Relaxed structures from a DFT study of Ru(CH2CHCH2) adsorbed on Ru(0001)

They can include metastable forms and reference structures, such as a clean host or a free molecule. Learned potentials proposed many of the starting structures, and made any amorphous part.

A slab (C3H5Ru65), relaxed in rev-vdW-DF2 with the first 32 atoms held:
73
Lattice="10.8425 0 0 -5.4212 9.3898 0 0 0 25" pbc="T T F"
Ru 0 1.565 6
Ru 2.711 1.565 6
Ru 5.421 1.565 6
Ru 8.132 1.565 6
Ru -1.355 3.912 6
Ru 1.355 3.912 6
Ru 4.066 3.912 6
Ru 6.777 3.912 6
Ru -2.711 6.26 6
Ru 0 6.26 6
Ru 2.711 6.26 6
Ru 5.421 6.26 6
Ru -4.066 8.607 6
Ru -1.355 8.607 6
Ru 1.355 8.607 6
Ru 4.066 8.607 6
Ru 1.355 0.783 8.138
Ru 4.066 0.783 8.138
Ru 6.777 0.783 8.138
Ru 9.487 0.783 8.138
Ru 0 3.13 8.138
Ru 2.711 3.13 8.138
Ru 5.421 3.13 8.138
Ru 8.132 3.13 8.138
Ru -1.355 5.477 8.138
Ru 1.355 5.477 8.138
Ru 4.066 5.477 8.138
Ru 6.777 5.477 8.138
Ru -2.711 7.825 8.138
Ru 0 7.825 8.138
Ru 2.711 7.825 8.138
Ru 5.421 7.825 8.138
Ru 0.006 1.562 10.284
Ru 2.718 1.568 10.264
Ru 5.426 1.561 10.265
Ru 8.134 1.568 10.257
Ru -1.352 3.907 10.265
Ru 1.369 3.911 10.256
Ru 4.078 3.913 10.282
Ru 6.783 3.911 10.283
Ru -2.705 6.257 10.265
Ru 0.005 6.256 10.266
Ru 2.715 6.257 10.262
Ru 5.43 6.252 10.283
Ru -4.067 8.606 10.268
Ru -1.349 8.605 10.265
Ru 1.361 8.606 10.265
Ru 4.076 8.595 10.253
Ru 4.056 0.783 12.332
Ru 6.772 0.78 12.334
Ru 2.728 3.138 12.336
Ru 5.425 3.122 12.334
Ru 8.139 3.126 12.349
Ru -1.347 5.475 12.332
Ru 1.352 5.472 12.331
Ru 4.063 5.482 12.336
Ru 6.788 5.481 12.333
Ru -2.714 7.837 12.33
Ru 0.002 7.823 12.325
Ru 2.707 7.819 12.332
Ru 5.422 7.809 12.342
Ru 1.469 0.717 12.374
Ru 9.37 0.707 12.38
Ru 0.005 3.276 12.376
Ru -0.165 1.523 14.12
H 1.853 1.238 15.823
C 0.904 0.695 15.862
H 0.37 3.408 15.919
C -0.477 2.716 15.958
H -4.433 9.003 15.961
H -1.453 3.175 16.116
C -0.279 1.353 16.289
H 9.704 0.751 16.602

A slab (C3H5Ru65), relaxed in rev-vdW-DF2 with the first 32 atoms held:
73
Lattice="10.8425 0 0 -5.4212 9.3898 0 0 0 25" pbc="T T F"
Ru 0 1.565 6
Ru 2.711 1.565 6
Ru 5.421 1.565 6
Ru 8.132 1.565 6
Ru -1.355 3.912 6
Ru 1.355 3.912 6
Ru 4.066 3.912 6
Ru 6.777 3.912 6
Ru -2.711 6.26 6
Ru 0 6.26 6
Ru 2.711 6.26 6
Ru 5.421 6.26 6
Ru -4.066 8.607 6
Ru -1.355 8.607 6
Ru 1.355 8.607 6
Ru 4.066 8.607 6
Ru 1.355 0.783 8.138
Ru 4.066 0.783 8.138
Ru 6.777 0.783 8.138
Ru 9.487 0.783 8.138
Ru 0 3.13 8.138
Ru 2.711 3.13 8.138
Ru 5.421 3.13 8.138
Ru 8.132 3.13 8.138
Ru -1.355 5.477 8.138
Ru 1.355 5.477 8.138
Ru 4.066 5.477 8.138
Ru 6.777 5.477 8.138
Ru -2.711 7.825 8.138
Ru 0 7.825 8.138
Ru 2.711 7.825 8.138
Ru 5.421 7.825 8.138
Ru 0.008 1.57 10.256
Ru 2.718 1.561 10.265
Ru 5.421 1.566 10.261
Ru 8.139 1.561 10.283
Ru -1.349 3.907 10.264
Ru 1.364 3.913 10.283
Ru 4.069 3.911 10.281
Ru 6.777 3.912 10.263
Ru -2.707 6.255 10.267
Ru 0.005 6.257 10.263
Ru 2.715 6.253 10.283
Ru 5.428 6.256 10.265
Ru -4.062 8.605 10.265
Ru -1.349 8.607 10.267
Ru 1.363 8.604 10.264
Ru 4.066 8.599 10.258
Ru 1.359 0.783 12.333
Ru 4.076 0.781 12.335
Ru 0.011 3.133 12.343
Ru 2.709 3.122 12.335
Ru 5.417 3.133 12.338
Ru -1.362 5.473 12.332
Ru 1.353 5.48 12.333
Ru 4.073 5.483 12.335
Ru 6.783 5.47 12.335
Ru -2.705 7.822 12.324
Ru -0.001 7.832 12.332
Ru 2.713 7.817 12.345
Ru 5.423 7.821 12.333
Ru 6.653 0.708 12.378
Ru 9.604 0.717 12.379
Ru 8.134 3.273 12.378
Ru 8.264 1.473 14.121
C 7.351 0.615 15.94
H 6.347 1.049 15.911
C 8.506 2.774 15.888
H 7.586 3.366 15.858
H -1.414 3.346 15.993
H 1.97 8.924 16.081
C 8.47 1.413 16.288
H 9.4 0.923 16.592

A slab (C3H5Ru65), relaxed in rev-vdW-DF2 with the first 32 atoms held:
73
Lattice="10.8425 0 0 -5.4212 9.3898 0 0 0 25" pbc="T T F"
Ru 0 1.565 6
Ru 2.711 1.565 6
Ru 5.421 1.565 6
Ru 8.132 1.565 6
Ru -1.355 3.912 6
Ru 1.355 3.912 6
Ru 4.066 3.912 6
Ru 6.777 3.912 6
Ru -2.711 6.26 6
Ru 0 6.26 6
Ru 2.711 6.26 6
Ru 5.421 6.26 6
Ru -4.066 8.607 6
Ru -1.355 8.607 6
Ru 1.355 8.607 6
Ru 4.066 8.607 6
Ru 1.355 0.783 8.138
Ru 4.066 0.783 8.138
Ru 6.777 0.783 8.138
Ru 9.487 0.783 8.138
Ru 0 3.13 8.138
Ru 2.711 3.13 8.138
Ru 5.421 3.13 8.138
Ru 8.132 3.13 8.138
Ru -1.355 5.477 8.138
Ru 1.355 5.477 8.138
Ru 4.066 5.477 8.138
Ru 6.777 5.477 8.138
Ru -2.711 7.825 8.138
Ru 0 7.825 8.138
Ru 2.711 7.825 8.138
Ru 5.421 7.825 8.138
Ru 0.001 1.563 10.265
Ru 2.715 1.557 10.261
Ru 5.419 1.563 10.27
Ru 8.132 1.564 10.266
Ru -1.352 3.911 10.259
Ru 1.359 3.91 10.258
Ru 4.069 3.91 10.273
Ru 6.773 3.913 10.274
Ru 0.019 6.25 10.291
Ru -2.699 6.259 10.281
Ru 2.712 6.256 10.26
Ru 5.437 6.262 10.251
Ru -4.063 8.607 10.258
Ru -1.352 8.598 10.281
Ru 1.359 8.606 10.262
Ru 4.065 8.606 10.268
Ru 1.357 0.792 12.331
Ru 4.069 0.765 12.336
Ru 6.766 0.791 12.337
Ru 9.49 0.782 12.327
Ru -0.023 3.1 12.325
Ru 8.12 3.136 12.336
Ru -1.378 5.471 12.328
Ru 6.787 5.481 12.341
Ru -2.72 7.827 12.332
Ru 5.417 7.827 12.329
Ru -0.006 7.851 12.327
Ru 2.719 7.853 12.333
Ru 2.575 3.028 12.373
Ru 5.531 3.065 12.386
Ru 1.338 5.481 12.44
Ru 4.097 5.647 12.364
Ru 3.922 4.077 14.047
C 1.101 5.598 14.643
H 0.018 5.49 14.804
H 1.454 6.593 14.947
C 1.857 4.505 15.233
H 1.353 3.532 15.269
C 3.074 4.64 15.942
H 3.435 5.641 16.2
H 3.366 3.836 16.628

A slab (C3H5Ru65), relaxed in rev-vdW-DF2 with the first 32 atoms held:
73
Lattice="10.8425 0 0 -5.4212 9.3898 0 0 0 25" pbc="T T F"
Ru 0 1.565 6
Ru 2.711 1.565 6
Ru 5.421 1.565 6
Ru 8.132 1.565 6
Ru -1.355 3.912 6
Ru 1.355 3.912 6
Ru 4.066 3.912 6
Ru 6.777 3.912 6
Ru -2.711 6.26 6
Ru 0 6.26 6
Ru 2.711 6.26 6
Ru 5.421 6.26 6
Ru -4.066 8.607 6
Ru -1.355 8.607 6
Ru 1.355 8.607 6
Ru 4.066 8.607 6
Ru 1.355 0.783 8.138
Ru 4.066 0.783 8.138
Ru 6.777 0.783 8.138
Ru 9.487 0.783 8.138
Ru 0 3.13 8.138
Ru 2.711 3.13 8.138
Ru 5.421 3.13 8.138
Ru 8.132 3.13 8.138
Ru -1.355 5.477 8.138
Ru 1.355 5.477 8.138
Ru 4.066 5.477 8.138
Ru 6.777 5.477 8.138
Ru -2.711 7.825 8.138
Ru 0 7.825 8.138
Ru 2.711 7.825 8.138
Ru 5.421 7.825 8.138
Ru 0.006 1.564 10.265
Ru 2.72 1.554 10.255
Ru 5.42 1.563 10.268
Ru 8.138 1.563 10.265
Ru -1.35 3.908 10.265
Ru 1.356 3.916 10.255
Ru 4.072 3.909 10.284
Ru 6.785 3.916 10.261
Ru -2.699 6.261 10.282
Ru 0.006 6.26 10.283
Ru 2.715 6.255 10.265
Ru 5.434 6.258 10.258
Ru -4.061 8.604 10.262
Ru -1.347 8.6 10.283
Ru 1.361 8.604 10.265
Ru 4.071 8.603 10.266
Ru 1.351 0.776 12.332
Ru 4.067 0.77 12.345
Ru 6.775 0.793 12.33
Ru 9.489 0.781 12.325
Ru -0.005 3.128 12.335
Ru 8.122 3.131 12.332
Ru -1.351 5.469 12.334
Ru 1.36 5.475 12.346
Ru 6.793 5.485 12.337
Ru -2.714 7.83 12.336
Ru 0.01 7.83 12.333
Ru 2.72 7.821 12.332
Ru 5.418 7.82 12.331
Ru 2.592 3.057 12.379
Ru 5.537 3.062 12.374
Ru 4.071 5.621 12.376
Ru 3.917 3.844 14.121
C 4.897 3.007 15.91
H 5.882 3.482 15.873
C 3.657 5.119 15.908
H 4.552 5.748 15.865
H 4.903 1.925 16.041
H 2.714 5.653 16.034
C 3.753 3.757 16.289
H 2.849 3.227 16.605

A slab (C3H5Ru65), relaxed in rev-vdW-DF2 with the first 32 atoms held:
73
Lattice="10.8425 0 0 -5.4212 9.3898 0 0 0 25" pbc="T T F"
Ru 0 1.565 6
Ru 2.711 1.565 6
Ru 5.421 1.565 6
Ru 8.132 1.565 6
Ru -1.355 3.912 6
Ru 1.355 3.912 6
Ru 4.066 3.912 6
Ru 6.777 3.912 6
Ru -2.711 6.26 6
Ru 0 6.26 6
Ru 2.711 6.26 6
Ru 5.421 6.26 6
Ru -4.066 8.607 6
Ru -1.355 8.607 6
Ru 1.355 8.607 6
Ru 4.066 8.607 6
Ru 1.355 0.783 8.138
Ru 4.066 0.783 8.138
Ru 6.777 0.783 8.138
Ru 9.487 0.783 8.138
Ru 0 3.13 8.138
Ru 2.711 3.13 8.138
Ru 5.421 3.13 8.138
Ru 8.132 3.13 8.138
Ru -1.355 5.477 8.138
Ru 1.355 5.477 8.138
Ru 4.066 5.477 8.138
Ru 6.777 5.477 8.138
Ru -2.711 7.825 8.138
Ru 0 7.825 8.138
Ru 2.711 7.825 8.138
Ru 5.421 7.825 8.138
Ru 6.802 3.918 10.237
Ru -1.343 8.585 10.246
Ru 0.001 1.57 10.263
Ru 2.714 1.56 10.272
Ru 5.417 1.572 10.275
Ru 8.128 1.564 10.273
Ru -1.335 3.911 10.278
Ru 1.376 3.901 10.284
Ru 4.079 3.91 10.26
Ru 0 6.25 10.276
Ru -2.711 6.256 10.259
Ru 2.71 6.266 10.266
Ru 5.425 6.261 10.275
Ru -4.069 8.607 10.271
Ru 1.353 8.609 10.276
Ru 4.067 8.605 10.267
Ru 3.918 0.641 12.349
Ru 1.309 0.768 12.338
Ru 9.459 0.787 12.334
Ru -0.024 3.098 12.328
Ru 8.153 3.138 12.329
Ru 5.484 3.298 12.348
Ru -1.378 5.483 12.329
Ru 6.783 5.47 12.327
Ru -2.708 7.826 12.33
Ru 0.002 7.808 12.33
Ru 5.421 7.83 12.325
Ru 2.694 7.883 12.33
Ru 6.829 0.748 12.383
Ru 1.355 5.484 12.357
Ru 4.069 5.521 12.357
Ru 2.729 3.128 12.504
Ru 4.962 1.84 14.049
C 2.63 4.67 14.146
H 1.669 5.241 14.362
H 3.512 5.322 14.412
C 2.67 3.368 14.782
H 1.708 2.9 15.012
C 3.841 2.871 15.494
H 4.538 3.647 15.851
H 3.611 2.121 16.267
